Relaxed structures from a DFT study of interstitial H near the interface of SiO2 on the polar faces of GaN

They can include metastable forms and reference structures, such as a clean host or a free molecule. Learned potentials proposed many of the starting structures, and made any amorphous part.

A periodic cell (Ga79H7N75O73Si33, charge -1), relaxed in r2SCAN:
267
Lattice="11.4786 0 0 -0.4415 11.4701 0 0.483 -0.349 25.1699" pbc="T T T"
N 2.32 8.898 0.434
N 8.463 7.258 0.523
N 3.289 5.85 0.641
N 9.405 4.241 0.701
N 6.273 4.909 0.734
N 0.151 6.536 0.72
N 1.051 3.543 0.848
N 10.724 9.623 0.849
N 7.725 10.471 0.793
N 1.938 0.519 0.855
N 10.37 1.26 0.914
N 7.218 1.96 0.878
N 4.116 2.756 0.93
N 4.568 11.152 0.909
N 5.469 8.071 0.981
Ga 4.156 9.374 1.225
Ga 8.023 5.487 1.273
Ga 5.064 6.307 1.344
Ga 1.929 7.125 1.256
Ga 10.267 7.787 1.251
Ga 1.065 10.143 1.337
Ga 6.72 0.155 1.402
Ga 3.75 0.919 1.437
Ga 8.994 2.481 1.422
Ga 2.824 4.098 1.376
Ga 11.149 4.798 1.366
Ga 7.186 8.636 1.353
Ga 0.625 1.768 1.504
Ga 5.891 3.222 1.515
Ga 9.46 10.96 1.483
N 1.924 7.099 3.25
N 2.797 4.051 3.339
N 11.172 4.78 3.329
N 8.086 5.551 3.272
N 5.014 6.27 3.345
N 10.283 7.827 3.253
N 7.265 8.619 3.339
N 4.091 9.361 3.328
N 1.044 10.128 3.306
N 6.803 0.184 3.395
N 3.679 0.979 3.419
N 0.612 1.742 3.43
N 8.975 2.498 3.384
N 5.896 3.235 3.436
N 9.446 10.912 3.417
Ga 3.251 5.835 3.949
Ga 0.154 6.582 3.899
Ga 5.446 8.096 3.862
Ga 10.76 9.598 3.945
Ga 4.568 11.129 3.938
Ga 1.93 0.436 3.99
Ga 10.314 1.235 4.014
Ga 7.218 1.953 4.021
Ga 4.107 2.757 4.011
Ga 1.04 3.539 3.987
Ga 9.399 4.295 3.964
Ga 6.337 5.042 3.986
Ga 8.539 7.32 3.951
Ga 2.373 8.864 3.959
Ga 7.669 10.383 4.004
N 1.914 0.438 5.949
N 1.03 3.522 5.939
N 9.401 4.292 5.93
N 3.249 5.827 5.914
N 0.152 6.58 5.889
N 8.54 7.322 5.934
N 5.461 8.095 5.904
N 2.362 8.868 5.936
N 10.764 9.612 5.921
N 4.576 11.147 5.948
N 10.314 1.224 5.975
N 7.208 1.976 5.971
N 4.115 2.762 5.971
N 6.339 5.049 5.95
N 7.667 10.381 5.968
Ga 3.688 0.951 6.54
Ga 2.791 4.058 6.55
Ga 11.174 4.796 6.528
Ga 1.922 7.085 6.536
Ga 6.779 0.186 6.576
Ga 0.616 1.73 6.567
Ga 8.97 2.502 6.556
Ga 5.896 3.272 6.576
Ga 8.083 5.554 6.602
Ga 5.017 6.33 6.567
Ga 10.299 7.84 6.551
Ga 7.208 8.597 6.567
Ga 4.146 9.357 6.554
Ga 1.044 10.131 6.569
Ga 9.437 10.886 6.553
N 6.794 0.191 8.548
N 3.682 0.96 8.508
N 0.632 1.721 8.549
N 8.957 2.494 8.499
N 5.891 3.277 8.536
N 2.773 4.07 8.49
N 11.164 4.783 8.485
N 1.93 7.084 8.486
N 10.289 7.852 8.534
N 1.056 10.144 8.549
N 9.447 10.886 8.513
N 8.066 5.547 8.584
N 5.02 6.317 8.555
N 7.216 8.606 8.556
N 4.148 9.356 8.561
Ga 10.293 1.226 9.066
Ga 4.091 2.781 9.066
Ga 1.029 3.543 9.126
Ga 0.171 6.563 9.075
Ga 4.574 11.176 9.119
Ga 1.96 0.438 9.19
Ga 7.2 1.989 9.168
Ga 9.408 4.257 9.156
Ga 3.249 5.826 9.192
Ga 8.514 7.327 9.19
Ga 5.477 8.073 9.218
Ga 2.36 8.842 9.156
Ga 10.776 9.638 9.158
Ga 7.689 10.388 9.184
Ga 6.295 5.035 9.265
N 10.304 1.233 10.984
N 4.036 2.814 10.954
N 0.172 6.57 10.997
N 7.168 1.986 11.134
N 0.989 3.527 11.108
N 9.397 4.218 11.086
N 3.242 5.829 11.117
N 2.379 8.845 11.116
N 7.746 10.405 11.137
N 4.553 11.197 11.099
N 8.517 7.321 11.212
N 10.822 9.61 11.158
N 1.978 0.45 11.307
N 6.258 5.012 11.303
N 5.49 8.089 11.262
Ga 0.569 1.717 11.475
Ga 10.329 7.809 11.46
Ga 4.14 9.393 11.486
Ga 6.806 0.187 11.74
Ga 5.761 3.165 11.738
Ga 11.144 4.821 11.686
Ga 9.526 10.94 11.734
Ga 3.794 1.1 11.75
Ga 8.961 2.446 11.761
Ga 2.767 4.06 11.788
Ga 8.084 5.474 11.803
Ga 1.904 7.048 11.844
Ga 7.261 8.669 11.924
Ga 1.095 10.082 11.93
Ga 4.923 6.309 12
O 4.86 2.031 13.213
H 2.729 3.958 13.309
H 1.744 6.929 13.348
O 10.682 -0.077 13.371
O 11.055 5.326 13.421
O 8.93 1.901 13.496
O 6.08 11.227 13.452
O 8.374 5.216 13.554
O 7.367 8.938 13.729
O 1.345 9.625 13.665
O 4.73 6.331 13.835
Si 9.702 0.767 14.362
Si 9.762 5.298 14.363
Si 6.924 10.314 14.476
Si 4.894 2.371 14.824
O 6.053 3.522 14.931
O 3.38 10.604 14.927
O 3.106 8.021 15.021
Si 2.268 9.406 14.954
O 8.221 11.157 15.009
Si 3.868 6.597 15.18
O 3.432 2.869 15.312
O 9.709 6.646 15.303
O 9.873 4.044 15.368
O 2.737 5.42 15.392
O 10.579 1.491 15.526
O 5.312 1.118 15.746
O 5.888 10.119 15.732
O 0.881 3.416 15.824
Si 2.412 3.943 15.982
Si 4.554 11.012 15.974
Si 10.818 2.986 16.113
O 7.413 5.644 16.061
Si 6.776 4.145 16.247
O 1.415 9.501 16.314
Si 8.57 6.752 16.439
O 4.754 6.664 16.586
O 8.164 8.329 16.645
O 7.806 3.06 16.864
O 10.399 9.77 16.915
O 5.594 4.319 17.347
Si 0.411 9.543 17.545
Si 8.92 9.485 17.501
O 3.984 10.778 17.47
O 2.642 3.981 17.563
O 10.296 2.989 17.676
O 7.993 10.798 17.757
Si 5.247 5.809 17.9
O 9.122 6.307 17.901
Si 8.742 2.984 18.194
O 0.496 8.16 18.406
O 0.794 10.797 18.52
O 6.598 6.294 18.71
Si 4.656 -0.218 19.001
Si 7.827 0.128 19.027
O 8.419 1.62 19.016
Si 2.707 4.762 18.959
O 4.05 5.683 18.978
O 9.228 9.029 19.035
O 6.246 0.072 19.089
O 1.427 5.738 19.142
Si 8.129 5.833 19.1
O 8.332 4.216 19.177
O 3.875 1.168 19.287
Si 0.963 7.206 19.639
O 2.748 3.58 20.043
O 3.758 10.037 19.985
Si 1.013 -0.218 20.069
O 1.56 1.268 20.397
Si 3.022 2.029 20.386
O 2.246 7.881 20.358
Si 9.31 9.952 20.36
O 7.855 10.778 20.437
O 10.448 11.098 20.357
O 8.593 6.503 20.487
O 11.207 6.991 20.679
Si 2.694 9.306 20.978
O 1.356 10.227 21.036
Si 9.757 7.242 21.341
O 9.506 8.85 21.488
O 3.878 2.098 21.744
O 5.586 0.181 21.801
O 6.069 8.599 21.855
Ga 6.36 10.381 22.062
O 3.221 9.085 22.502
Si 4.95 1.341 22.721
O 9.651 6.716 22.875
Si 5.778 7.851 23.288
O 4.995 4.553 23.449
O 7.315 11.024 23.449
O 6.062 2.219 23.506
O 11.117 4.618 23.544
O 2.419 5.157 23.509
O 4.367 7.041 23.542
O 1.149 7.675 23.479
O 9.869 2.264 23.614
O 8.383 4.41 23.62
O 6.964 6.701 23.566
O 1.268 1.242 23.741
O 3.904 0.665 23.82
Si 2.279 8.748 23.832
O 8.386 8.68 23.816
O 9.92 10.756 23.816
Ga 0.826 5.926 23.934
O 1.531 10.2 23.927
Si 9.831 3.808 24.048
Ga 6.621 3.993 23.961
Si 3.886 5.534 24
Si 8.505 7.093 23.972
Ga 10.982 0.956 24.123
H 5.7 9.028 24.155
Si 8.461 10.218 24.209
Si 2.412 0.25 24.261
H 7.628 1.583 25.024
H 1.528 3.124 24.995
H 11.174 9.394 25.002
H 4.705 2.366 25.085

A periodic cell (Ga79H7N75O73Si33, charge -1), relaxed in r2SCAN:
267
Lattice="11.4786 0 0 -0.4415 11.4701 0 0.483 -0.349 25.1699" pbc="T T T"
N 2.3 8.88 0.445
N 8.475 7.243 0.518
N 6.204 4.931 0.628
N 4.586 11.122 0.627
N 9.379 4.215 0.687
N 0.156 6.482 0.662
N 5.428 8.037 0.736
N 10.712 9.584 0.836
N 7.721 10.385 0.848
N 1.874 0.475 0.873
N 10.309 1.21 0.918
N 7.191 1.956 0.889
N 1.005 3.477 0.861
N 4.094 2.724 1.006
Ga 7.978 5.453 1.22
Ga 10.285 7.734 1.227
Ga 4.071 9.352 1.244
N 3.181 5.802 1.278
Ga 1.878 7.091 1.311
Ga 7.201 8.576 1.349
Ga 6.751 0.146 1.391
Ga 3.712 0.896 1.379
Ga 8.97 2.465 1.433
Ga 11.133 4.77 1.351
Ga 4.969 6.222 1.397
Ga 1.029 10.105 1.351
Ga 0.557 1.727 1.528
Ga 5.865 3.245 1.466
Ga 2.758 4.024 1.472
Ga 9.453 10.908 1.505
N 8.054 5.507 3.231
N 10.237 7.792 3.233
N 4.082 9.33 3.248
N 11.143 4.747 3.322
N 1.82 7.133 3.337
N 7.192 8.57 3.297
N 1.009 10.106 3.306
N 6.746 0.142 3.353
N 3.675 0.894 3.358
N 0.564 1.693 3.444
N 8.946 2.456 3.389
N 5.867 3.22 3.409
N 2.743 3.931 3.438
N 5.05 6.287 3.373
N 9.412 10.863 3.428
Ga 3.2 5.796 3.78
Ga 9.371 4.263 3.95
Ga 0.095 6.548 3.934
Ga 8.497 7.273 3.921
Ga 5.417 8.067 3.945
Ga 10.734 9.55 3.949
Ga 1.903 0.405 3.984
Ga 10.275 1.187 4.034
Ga 7.177 1.931 3.997
Ga 4.087 2.693 4.009
Ga 0.986 3.49 4.022
Ga 6.322 5.011 3.995
Ga 2.332 8.852 3.973
Ga 7.631 10.339 3.981
Ga 4.54 11.089 3.972
N 3.222 5.778 5.847
N 1.887 0.397 5.942
N 7.17 1.927 5.946
N 9.363 4.257 5.915
N 6.308 5.005 5.949
N 0.105 6.531 5.911
N 8.498 7.287 5.901
N 5.423 8.072 5.923
N 2.347 8.855 5.936
N 10.739 9.567 5.912
N 7.631 10.337 5.941
N 4.544 11.102 5.944
N 10.277 1.174 5.986
N 4.085 2.699 5.972
N 0.979 3.473 5.958
Ga 8.931 2.466 6.538
Ga 2.753 4.023 6.523
Ga 11.134 4.742 6.544
Ga 4.962 6.276 6.541
Ga 1.911 7.037 6.481
Ga 10.259 7.801 6.547
Ga 6.753 0.143 6.573
Ga 3.649 0.906 6.564
Ga 0.587 1.686 6.578
Ga 5.857 3.225 6.566
Ga 8.05 5.521 6.596
Ga 7.184 8.556 6.575
Ga 4.11 9.325 6.591
Ga 1.006 10.095 6.589
Ga 9.409 10.83 6.553
N 1.926 7.048 8.43
N 6.763 0.144 8.539
N 3.639 0.905 8.524
N 0.601 1.672 8.542
N 8.916 2.459 8.475
N 5.844 3.23 8.52
N 2.718 4.018 8.49
N 11.132 4.721 8.494
N 4.985 6.276 8.531
N 10.255 7.806 8.508
N 7.197 8.562 8.55
N 9.429 10.818 8.511
N 8.032 5.515 8.569
N 4.125 9.322 8.572
N 1.008 10.098 8.571
Ga 10.262 1.18 9.026
Ga 0.159 6.528 8.999
Ga 7.162 1.952 9.142
Ga 4.043 2.737 9.062
Ga 9.367 4.224 9.14
Ga 2.328 8.794 9.141
Ga 4.544 11.139 9.135
Ga 1.904 0.4 9.233
Ga 0.979 3.47 9.178
Ga 6.259 4.992 9.234
Ga 3.212 5.777 9.169
Ga 8.508 7.289 9.209
Ga 5.457 8.025 9.204
Ga 10.741 9.55 9.216
Ga 7.669 10.345 9.178
N 10.229 1.188 10.909
N 0.221 6.527 10.872
N 3.983 2.763 10.954
N 7.123 1.956 11.097
N 9.352 4.206 11.084
N 3.225 5.77 11.102
N 2.367 8.8 11.097
N 7.736 10.37 11.133
N 4.532 11.154 11.124
N 0.902 3.438 11.213
N 8.506 7.272 11.194
N 5.483 8.05 11.239
N 1.925 0.409 11.302
N 6.214 4.958 11.258
N 10.787 9.49 11.262
Ga 4.124 9.34 11.475
Ga 11.104 4.846 11.604
Ga 6.794 0.161 11.717
Ga 3.744 1.051 11.744
Ga 0.437 1.585 11.694
Ga 8.918 2.417 11.683
Ga 5.716 3.123 11.725
Ga 10.347 7.6 11.671
Ga 9.534 10.909 11.693
Ga 2.718 4.006 11.796
Ga 8.013 5.451 11.776
Ga 1.892 7.001 11.788
Ga 7.266 8.62 11.899
Ga 1.093 10.034 11.925
Ga 4.911 6.267 11.96
O 10.636 6.033 13.069
O 10.942 0.306 13.206
O 4.879 2.039 13.217
H 2.73 3.95 13.322
H 1.685 6.93 13.298
O 8.932 1.987 13.449
O 6.641 -0.153 13.463
O 8.179 5.306 13.569
O 7.394 8.942 13.698
O 1.476 9.764 13.672
O 4.809 6.349 13.794
Si 9.604 5.573 14.248
Si 9.816 0.92 14.268
Si 7.063 10.36 14.421
Si 4.957 2.415 14.818
O 8.485 11.123 14.782
O 6.062 3.623 14.885
O 3.195 8.077 14.904
O 10.127 4.241 14.978
Si 2.391 9.481 14.951
O 3.532 10.646 14.997
Si 3.946 6.661 15.124
O 3.507 2.909 15.336
O 2.819 5.487 15.336
O 9.627 6.819 15.286
O 10.584 1.673 15.479
O 0.977 3.506 15.687
O 6.092 10.236 15.73
O 5.421 1.196 15.767
Si 10.89 3.2 15.943
Si 2.492 4.02 15.935
O 7.378 5.822 16.043
Si 4.73 11.076 16.008
Si 6.782 4.296 16.175
O 1.53 9.512 16.307
Si 8.523 6.929 16.45
O 4.8 6.77 16.542
O 7.906 3.273 16.716
O 8.181 8.506 16.664
O 10.5 9.85 16.867
O 5.628 4.426 17.313
O 10.353 3.342 17.484
O 2.629 4.094 17.521
Si 0.494 9.554 17.517
Si 9.017 9.633 17.495
O 4.233 10.79 17.522
O 8.112 10.962 17.689
Si 5.277 5.921 17.865
O 9.121 6.457 17.878
Si 8.823 3.19 18.06
O 0.511 8.132 18.313
O 0.93 10.756 18.531
O 6.609 6.421 18.693
O 8.579 1.805 18.839
Si 2.754 4.845 18.929
O 4.063 5.808 18.919
Si 8.017 0.301 19.006
O 9.362 9.171 19.016
Si 4.885 -0.205 19.059
O 8.359 4.351 19.1
Si 8.142 5.961 19.078
O 6.428 0.253 19.163
O 1.46 5.775 19.204
O 4.002 1.132 19.322
Si 0.996 7.272 19.605
O 2.916 3.631 19.96
O 4.045 10.02 20.048
Si 1.204 -0.17 20.058
O 2.278 8.029 20.23
O 1.63 1.378 20.257
Si 3.11 2.074 20.306
O 8.157 11.063 20.349
Si 9.436 10.082 20.364
O 8.616 6.609 20.469
O 10.702 11.076 20.465
O 11.245 7.111 20.665
Si 2.874 9.341 20.968
O 1.693 10.445 21.059
Si 9.786 7.348 21.319
O 9.5 8.937 21.481
O 3.874 2.157 21.718
O 5.383 0.078 22.377
O 3.225 8.868 22.491
O 5.288 4.785 22.555
Si 4.806 1.495 22.847
O 9.684 6.764 22.843
O 2.412 5.276 22.94
Si 3.948 5.153 23.388
O 5.624 8.891 23.461
O 9.808 2.248 23.601
O 5.913 2.399 23.605
O 8.421 4.434 23.578
O 11.153 4.576 23.556
O 1.069 7.691 23.555
O 1.131 1.207 23.74
Ga 6.595 4.174 23.737
O 7.019 6.577 23.696
O 7.749 -0.262 23.8
Ga 0.915 5.877 23.837
Si 2.261 8.715 23.817
O 8.313 8.667 23.81
Ga 5.569 10.65 23.81
O 9.897 10.686 23.815
O 1.641 10.223 23.861
O 3.706 1.012 23.994
Si 9.835 3.792 24.029
O 4.36 6.649 23.986
Si 8.559 7.09 23.961
Ga 10.866 0.914 24.121
Si 5.726 7.491 24.157
Si 2.306 0.287 24.29
Si 8.439 10.193 24.25
H 3.915 4.074 24.395
H 7.653 1.585 25.033
H 1.5 3.039 25.011
H 11.153 9.356 24.99
H 4.637 2.419 25.161

A periodic cell (Ga79H7N75O73Si33, net moment 1 μB), relaxed in r2SCAN:
267
Lattice="11.4786 0 0 -0.4415 11.4701 0 0.483 -0.349 25.1699" pbc="T T T"
H 2.252 8.875 0.058
N 8.47 7.215 0.476
N 9.419 4.167 0.659
N 6.269 4.882 0.734
N 3.237 5.74 0.746
N 0.155 6.473 0.714
N 5.402 8.014 0.691
N 4.62 11.088 0.662
N 1.951 0.302 0.784
N 10.383 1.15 0.846
N 1.059 3.421 0.809
N 10.76 9.537 0.838
N 7.239 1.922 0.887
N 7.733 10.352 0.863
N 4.144 2.679 0.969
N 2.355 8.769 1.05
Ga 8.05 5.419 1.254
Ga 10.272 7.714 1.283
Ga 7.225 8.539 1.35
Ga 6.785 0.122 1.43
Ga 3.739 0.843 1.405
Ga 0.645 1.625 1.443
Ga 9.041 2.405 1.407
Ga 2.806 3.955 1.449
Ga 11.155 4.703 1.353
Ga 5.029 6.191 1.409
Ga 4.16 9.356 1.43
Ga 5.917 3.176 1.526
Ga 1.87 6.96 1.479
Ga 1.013 10.058 1.529
Ga 9.483 10.867 1.491
N 8.085 5.477 3.238
N 11.174 4.7 3.302
N 5.006 6.242 3.332
N 10.274 7.753 3.259
N 7.21 8.517 3.287
N 6.773 0.114 3.368
N 3.692 0.864 3.359
N 0.625 1.647 3.371
N 8.991 2.413 3.356
N 5.896 3.176 3.432
N 2.797 3.955 3.368
N 1.906 6.987 3.393
N 4.145 9.306 3.36
N 1.02 10.062 3.425
N 9.439 10.826 3.409
Ga 1.93 0.375 4.045
Ga 10.325 1.151 4.026
Ga 7.228 1.893 4.026
Ga 4.114 2.659 4.029
Ga 1.022 3.444 4
Ga 9.4 4.215 3.965
Ga 6.345 4.979 4.001
Ga 3.251 5.727 4.024
Ga 0.115 6.484 3.984
Ga 8.526 7.237 3.962
Ga 5.456 8.02 4.005
Ga 2.37 8.789 4.023
Ga 10.733 9.519 4.023
Ga 7.657 10.303 3.999
Ga 4.577 11.082 4.041
N 7.196 1.902 5.95
N 1.01 3.44 5.925
N 9.388 4.225 5.908
N 6.324 4.985 5.935
N 3.253 5.735 5.942
N 0.129 6.497 5.925
N 8.518 7.256 5.911
N 5.449 8.023 5.94
N 10.75 9.534 5.948
N 7.65 10.305 5.938
N 1.908 0.372 5.968
N 10.308 1.147 5.963
N 4.095 2.675 5.965
N 2.364 8.807 5.951
N 4.563 11.081 5.969
Ga 6.775 0.116 6.608
Ga 3.668 0.878 6.612
Ga 0.605 1.66 6.611
Ga 8.96 2.435 6.559
Ga 5.877 3.201 6.583
Ga 2.761 3.968 6.594
Ga 11.159 4.703 6.57
Ga 8.071 5.487 6.619
Ga 5.007 6.249 6.63
Ga 1.922 7.014 6.559
Ga 10.274 7.768 6.591
Ga 7.206 8.529 6.618
Ga 4.133 9.292 6.625
Ga 1.027 10.062 6.632
Ga 9.424 10.809 6.585
N 6.773 0.121 8.542
N 3.65 0.88 8.538
N 8.933 2.441 8.477
N 5.851 3.217 8.517
N 2.718 3.99 8.519
N 11.148 4.695 8.501
N 1.939 7.028 8.468
N 10.268 7.779 8.524
N 9.444 10.801 8.517
N 0.608 1.656 8.551
N 8.042 5.49 8.572
N 4.997 6.259 8.567
N 7.204 8.541 8.559
N 4.14 9.294 8.555
N 1.027 10.073 8.584
Ga 0.172 6.506 9.041
Ga 10.272 1.159 9.056
Ga 4.054 2.708 9.086
Ga 7.17 1.931 9.151
Ga 0.981 3.443 9.233
Ga 9.379 4.205 9.168
Ga 3.224 5.756 9.215
Ga 8.512 7.269 9.234
Ga 2.371 8.783 9.211
Ga 10.757 9.528 9.244
Ga 7.681 10.325 9.194
Ga 4.548 11.086 9.187
Ga 1.913 0.377 9.265
Ga 6.267 4.976 9.277
Ga 5.45 8.028 9.283
N 10.229 1.175 10.927
N 0.225 6.507 10.899
N 3.975 2.753 10.957
N 7.132 1.955 11.085
N 9.357 4.199 11.104
N 3.229 5.751 11.129
N 2.386 8.784 11.114
N 7.74 10.357 11.129
N 4.538 11.135 11.113
N 0.896 3.42 11.246
N 8.517 7.257 11.196
N 5.492 8.031 11.236
N 1.922 0.395 11.306
N 6.212 4.949 11.28
N 10.783 9.482 11.262
Ga 11.106 4.841 11.645
Ga 6.776 0.146 11.682
Ga 3.76 1.018 11.722
Ga 0.432 1.557 11.743
Ga 8.914 2.406 11.696
Ga 5.717 3.114 11.724
Ga 10.352 7.595 11.694
Ga 9.53 10.893 11.71
Ga 2.722 3.994 11.819
Ga 8.01 5.447 11.792
Ga 1.908 7.011 11.809
Ga 7.248 8.6 11.884
Ga 4.127 9.334 11.904
Ga 1.112 10 11.915
Ga 4.911 6.294 11.987
O 10.617 6.066 13.088
O 10.938 0.33 13.226
O 4.889 2.084 13.19
H 2.722 3.937 13.343
H 1.689 6.886 13.315
O 6.691 -0.096 13.44
O 8.93 2.01 13.466
O 8.155 5.34 13.591
O 7.43 8.956 13.672
O 1.329 9.72 13.688
O 4.729 6.416 13.824
Si 9.799 0.933 14.286
Si 9.582 5.606 14.263
Si 7.066 10.368 14.381
Si 4.954 2.475 14.775
O 8.476 11.129 14.797
O 6.017 3.715 14.86
Si 2.317 9.531 14.927
O 3.472 10.696 14.866
O 10.12 4.265 14.96
O 3.064 8.101 15.032
Si 3.861 6.702 15.154
O 3.498 2.91 15.328
O 9.589 6.839 15.318
O 2.772 5.488 15.37
O 10.536 1.689 15.515
O 6.035 10.223 15.644
O 5.472 1.236 15.654
O 0.955 3.487 15.658
Si 4.704 11.127 15.832
Si 10.866 3.223 15.93
Si 2.464 4.003 15.92
O 7.283 5.914 16.046
Si 6.723 4.376 16.158
O 1.473 9.711 16.297
Si 8.449 6.997 16.438
O 4.705 6.798 16.586
O 8.115 8.576 16.629
O 7.875 3.373 16.684
O 10.374 10.029 16.746
O 5.571 4.451 17.31
O 4.164 10.95 17.341
Si 0.333 9.621 17.397
Si 8.921 9.751 17.414
O 10.33 3.424 17.47
O 2.579 4.026 17.519
O 7.962 11.035 17.626
Si 5.165 5.922 17.883
O 8.999 6.539 17.892
Si 8.794 3.268 18.02
O 0.186 8.089 17.982
O 0.738 10.688 18.577
O 6.479 6.422 18.749
Si 4.803 0.024 18.828
O 8.578 1.873 18.788
Si 7.925 0.41 18.931
Si 2.599 4.847 18.885
O 3.936 5.772 18.933
O 9.326 9.322 18.941
O 1.28 5.791 19.049
O 6.331 0.472 19.064
O 3.891 1.334 19.13
O 8.3 4.394 19.088
Si 8.029 5.992 19.066
Si 0.775 7.314 19.276
O 2.113 8.174 19.583
O 3.941 10.216 19.745
O 2.657 3.683 20.002
Si 1.097 -0.216 20.098
Si 3.012 2.127 20.242
O 1.604 1.305 20.31
Si 9.317 10.17 20.324
O 8.039 11.152 20.282
Si 2.801 9.339 20.438
O 8.516 6.625 20.468
O 11.147 7.272 20.506
O 10.607 11.112 20.585
O 1.632 10.312 21.009
Si 9.693 7.427 21.227
O 9.305 8.988 21.417
O 3.896 2.182 21.601
O 3.424 8.513 21.69
O 5.377 0.088 22.346
Si 4.778 1.512 22.758
O 9.64 6.856 22.787
Si 2.791 8.35 23.124
O 1.412 7.593 23.376
O 5.553 8.989 23.381
O 1.207 0.386 23.517
O 5.891 2.414 23.521
O 11.046 4.702 23.499
O 5.035 4.899 23.5
O 10.087 2.227 23.553
O 8.392 4.305 23.587
O 2.347 4.98 23.581
O 6.937 6.599 23.644
O 7.736 -0.222 23.849
O 8.151 8.665 23.832
O 2.681 9.849 23.82
O 9.854 10.58 23.804
Ga 5.544 10.736 23.829
O 3.683 1.047 23.931
Ga 0.807 5.918 23.931
Si 8.51 7.105 23.917
O 3.997 7.181 23.861
Ga 10.989 0.759 24.045
Si 9.862 3.749 24.004
Ga 6.608 4.084 23.955
Si 5.723 7.623 24.113
Si 2.557 -0.086 24.188
Si 3.729 5.461 24.155
Si 8.392 10.183 24.268
H 7.682 1.516 25.034
H 1.591 3.084 24.957
H 11.23 9.312 24.991
H 4.706 2.331 25.122
